Relaxed structures from a DFT study of HCHO adsorbed on Mo/N-terminated β-Mo2N(001)

They can include metastable forms and reference structures, such as a clean host or a free molecule. Learned potentials proposed many of the starting structures, and made any amorphous part.

A slab (CH2Mo72N36O), relaxed in rev-vdW-DF2 with the first 72 atoms held:
112
Lattice="12.0037 0 0 -3.0009 9.0027 0 0 0 25" pbc="T T F"
Mo 1.511 1.5 6
Mo 7.512 1.5 6
Mo -1.49 4.501 6
Mo 4.511 4.501 6
Mo 1.51 7.502 6
Mo 7.512 7.502 6
N 0.01 0 6.094
N 6.012 0 6.094
N 3.011 3.001 6.094
N 9.013 3.001 6.094
N 0.01 6.002 6.094
N 6.012 6.002 6.094
Mo 4.511 1.5 6.188
Mo 10.513 1.5 6.188
Mo 1.511 4.501 6.188
Mo 7.512 4.501 6.188
Mo -1.49 7.502 6.188
Mo 4.511 7.502 6.188
Mo 3.011 0 7.997
Mo 9.013 0 7.997
Mo 0.01 3.001 7.997
Mo 6.012 3.001 7.997
Mo 3.011 6.002 7.997
Mo 9.013 6.002 7.997
N 1.511 1.5 8.091
N 7.512 1.5 8.091
N -1.49 4.501 8.091
N 4.511 4.501 8.091
N 1.51 7.502 8.091
N 7.512 7.502 8.091
Mo 0.01 0 8.185
Mo 6.012 0 8.185
Mo 3.011 3.001 8.185
Mo 9.013 3.001 8.185
Mo 0.01 6.002 8.185
Mo 6.012 6.002 8.185
Mo 4.511 1.5 9.993
Mo 10.513 1.5 9.993
Mo 1.511 4.501 9.993
Mo 7.512 4.501 9.993
Mo -1.49 7.502 9.993
Mo 4.511 7.502 9.993
N 3.011 0 10.088
N 9.013 0 10.088
N 0.01 3.001 10.088
N 6.012 3.001 10.088
N 3.011 6.002 10.088
N 9.013 6.002 10.088
Mo 1.511 1.5 10.182
Mo 7.512 1.5 10.182
Mo -1.49 4.501 10.182
Mo 4.511 4.501 10.182
Mo 1.51 7.502 10.182
Mo 7.512 7.502 10.182
Mo 0.01 0 11.99
Mo 6.012 0 11.99
Mo 3.011 3.001 11.99
Mo 9.013 3.001 11.99
Mo 0.01 6.002 11.99
Mo 6.012 6.002 11.99
N 4.511 1.5 12.084
N 10.513 1.5 12.084
N 1.511 4.501 12.084
N 7.512 4.501 12.084
N -1.49 7.502 12.084
N 4.511 7.502 12.084
Mo 3.011 0 12.178
Mo 9.013 0 12.178
Mo 0.01 3.001 12.178
Mo 6.012 3.001 12.178
Mo 3.011 6.002 12.178
Mo 9.013 6.002 12.178
N -0.006 0.018 14.062
N 3.019 2.99 14.061
N 9.014 3.007 14.057
Mo 4.507 4.502 14.136
N 0.001 6.016 14.066
N 6.01 6.003 14.053
N 3.022 8.993 14.061
Mo 1.523 1.511 14.181
Mo 7.526 1.485 14.158
Mo -1.497 4.52 14.151
Mo 1.519 4.51 14.224
Mo -1.489 7.533 14.246
Mo 1.498 7.498 14.18
Mo 7.496 7.519 14.16
Mo 4.506 1.482 14.257
Mo 10.478 1.482 14.259
Mo 7.513 4.503 14.26
Mo 4.545 7.524 14.257
Mo 3.01 0.003 16.005
Mo 9.01 0.001 15.987
Mo 6.028 2.982 15.97
Mo 0.046 3.067 16.001
Mo 2.954 5.907 16.035
Mo 6.056 6.011 16.049
Mo 9.005 6.022 15.978
Mo 8.967 2.989 16.053
Mo 2.95 3.08 16.093
Mo 0.067 5.908 16.097
Mo -2.983 8.99 16.055
Mo 3.001 8.992 16.055
N 4.597 4.489 16.247
N 1.505 1.483 16.323
N 7.506 1.467 16.344
N 10.427 4.507 16.275
N 1.499 7.523 16.328
N 7.513 7.528 16.346
O 2.355 4.485 17.608
C 0.952 4.573 17.68
H 0.499 3.557 17.998
H 0.631 5.217 18.532

A slab (CH2Mo72N36O), relaxed in rev-vdW-DF2 with the first 72 atoms held:
112
Lattice="12.0037 0 0 -3.0009 9.0027 0 0 0 25" pbc="T T F"
Mo 1.511 1.5 6
Mo 7.512 1.5 6
Mo -1.49 4.501 6
Mo 4.511 4.501 6
Mo 1.51 7.502 6
Mo 7.512 7.502 6
N 0.01 0 6.094
N 6.012 0 6.094
N 3.011 3.001 6.094
N 9.013 3.001 6.094
N 0.01 6.002 6.094
N 6.012 6.002 6.094
Mo 4.511 1.5 6.189
Mo 10.513 1.5 6.189
Mo 1.511 4.501 6.189
Mo 7.512 4.501 6.189
Mo -1.49 7.502 6.189
Mo 4.511 7.502 6.189
Mo 3.011 0 7.997
Mo 9.013 0 7.997
Mo 0.01 3.001 7.997
Mo 6.012 3.001 7.997
Mo 3.011 6.002 7.997
Mo 9.013 6.002 7.997
N 1.511 1.5 8.091
N 7.512 1.5 8.091
N -1.49 4.501 8.091
N 4.511 4.501 8.091
N 1.51 7.502 8.091
N 7.512 7.502 8.091
Mo 0.01 0 8.185
Mo 6.012 0 8.185
Mo 3.011 3.001 8.185
Mo 9.013 3.001 8.185
Mo 0.01 6.002 8.185
Mo 6.012 6.002 8.185
Mo 4.511 1.5 9.993
Mo 10.513 1.5 9.993
Mo 1.511 4.501 9.993
Mo 7.512 4.501 9.993
Mo -1.49 7.502 9.993
Mo 4.511 7.502 9.993
N 3.011 0 10.088
N 9.013 0 10.088
N 0.01 3.001 10.088
N 6.012 3.001 10.088
N 3.011 6.002 10.088
N 9.013 6.002 10.088
Mo 1.511 1.5 10.182
Mo 7.512 1.5 10.182
Mo -1.49 4.501 10.182
Mo 4.511 4.501 10.182
Mo 1.51 7.502 10.182
Mo 7.512 7.502 10.182
Mo 0.01 0 11.99
Mo 6.012 0 11.99
Mo 3.011 3.001 11.99
Mo 9.013 3.001 11.99
Mo 0.01 6.002 11.99
Mo 6.012 6.002 11.99
N 4.511 1.5 12.084
N 10.513 1.5 12.084
N 1.511 4.501 12.084
N 7.512 4.501 12.084
N -1.49 7.502 12.084
N 4.511 7.502 12.084
Mo 3.011 0 12.178
Mo 9.013 0 12.178
Mo 0.01 3.001 12.178
Mo 6.012 3.001 12.178
Mo 3.011 6.002 12.178
Mo 9.013 6.002 12.178
N 0.012 0.002 14.059
Mo 7.514 1.492 14.097
N 3.01 3.008 14.053
N 9.005 3.002 14.05
N 0.008 6.002 14.072
N 6.012 6.002 14.064
N 3.01 9 14.055
Mo 1.513 1.493 14.156
Mo 4.46 1.478 14.221
Mo -1.484 4.492 14.167
Mo 4.528 4.493 14.173
Mo 7.542 4.535 14.245
Mo 1.537 7.508 14.179
Mo 7.529 7.486 14.154
Mo 10.495 1.499 14.258
Mo 1.518 4.521 14.267
Mo -1.489 7.513 14.271
Mo 4.501 7.505 14.269
Mo 0.009 2.996 15.983
Mo 2.971 3.052 16.042
Mo 9.031 3.058 16.046
Mo 3.022 6.026 16.009
Mo 9.016 5.996 15.98
Mo -0.021 8.995 15.965
Mo 6.036 8.989 15.977
Mo 11.964 0.031 16.055
Mo 5.918 0.082 16.093
Mo 5.997 2.93 16.12
Mo 0.008 6.005 16.069
Mo 6.005 6.005 16.058
N 7.61 1.47 16.195
N 1.508 1.5 16.321
N -1.464 4.514 16.35
N 4.499 4.519 16.34
N 1.494 7.505 16.342
N 7.533 7.474 16.337
O 5.324 1.454 17.629
C 6.06 2.466 18.238
H 7.013 2.151 18.683
H 5.436 3.094 18.889
